Relaxed surfaces of ScSbPt (F-43m)

Miller indices refer to the conventional cell with roughly a = 6.3 Å. A slab's termination, or an adsorbate's site, needn't be the most stable one. Unless it was free, the lattice is the bulk crystal's, which may come from another functional.

A (210) slab (20 Pt, 20 Sb and 20 Sc atoms), relaxed in r2SCAN:
60
Lattice="6.3521 0 0 0 14.2036 0 0 0 29.1036" pbc="T T F"
Pt 4.626 1.811 7.788
Sb 2.968 13.969 7.932
Sb 6.246 7.159 8.082
Sc 6.307 0.009 8.298
Sc 3.017 7.318 8.38
Pt 4.771 12.114 9.047
Pt 1.602 5.127 9.066
Sb 0.036 2.936 9.435
Sb 3.167 9.976 9.516
Sc 3.153 2.823 9.621
Sc 0.05 9.851 9.575
Pt 1.57 0.715 10.313
Pt 4.749 7.853 10.391
Sc 0.025 5.725 10.991
Sb 3.251 5.693 11.034
Sb 0.064 12.746 11.014
Sc 3.199 12.797 10.974
Pt 4.798 3.555 11.693
Pt 1.603 10.652 11.736
Sc 0.02 1.439 12.378
Sb 3.212 1.417 12.402
Sb 0.035 8.53 12.455
Sc 3.196 8.55 12.456
Pt 1.631 6.398 13.145
Pt 4.802 13.491 13.118
Sb 0.043 4.264 13.824
Sc 3.216 4.256 13.831
Sc 0.034 11.361 13.86
Sb 3.214 11.368 13.855
Pt 1.621 2.123 14.521
Pt 4.797 9.24 14.583
Sc 3.21 0.001 15.243
Sb 0.038 14.199 15.249
Sc 0.04 7.107 15.273
Sb 3.219 7.099 15.28
Pt 4.807 4.965 15.958
Pt 1.626 12.075 15.985
Sc 0.02 2.813 16.648
Sb 3.211 2.833 16.648
Sb 0.036 9.946 16.701
Sc 3.196 9.924 16.726
Pt 4.779 0.711 17.368
Pt 1.622 7.808 17.411
Sc 3.201 5.638 18.113
Sb 0.075 5.67 18.07
Sc 0.023 12.77 18.129
Sb 3.24 12.82 18.089
Pt 1.573 3.51 18.712
Pt 4.746 10.648 18.791
Sc 3.226 1.512 19.528
Sc 6.329 8.54 19.482
Sb 6.343 1.387 19.587
Sb 3.212 8.426 19.668
Pt 4.779 6.236 20.037
Pt 1.595 13.453 20.056
Sc 6.193 4.045 20.724
Sc 3.131 11.353 20.805
Sb 3.07 4.204 21.021
Sb 6.144 11.598 21.172
Pt 1.45 9.552 21.316

A (110) slab (10 Pt, 10 Sb and 10 Sc atoms), relaxed in r2SCAN with the first 6 atoms held:
30
Lattice="4.4916 0 0 0 6.3521 0 0 0 35.1121" pbc="T T F"
Sc 0 0 16.433
Pt 2.246 1.588 16.433
Sb 0 3.176 16.433
Sb 2.246 0 18.679
Sc 2.246 3.176 18.679
Pt 0 4.764 18.679
Sb 0 3.312 7.267
Sc 0 0.099 7.552
Pt 2.246 1.65 7.653
Sc 2.246 3.199 9.671
Pt 0 4.818 9.721
Sb 2.246 6.336 9.709
Sc 0 0.016 11.949
Pt 2.246 1.59 11.946
Sb 0 3.185 11.935
Sb 2.246 0 14.188
Sc 2.246 3.177 14.183
Pt 0 4.768 14.192
Sc 0 0.001 20.929
Pt 2.246 1.592 20.92
Sb 0 3.176 20.925
Sb 2.246 0.009 23.177
Sc 2.246 3.192 23.163
Pt 0 4.766 23.166
Sc 0 0.023 25.441
Pt 2.246 1.642 25.391
Sb 0 3.16 25.403
Pt 0 4.826 27.459
Sc 2.246 3.275 27.56
Sb 2.246 0.136 27.845
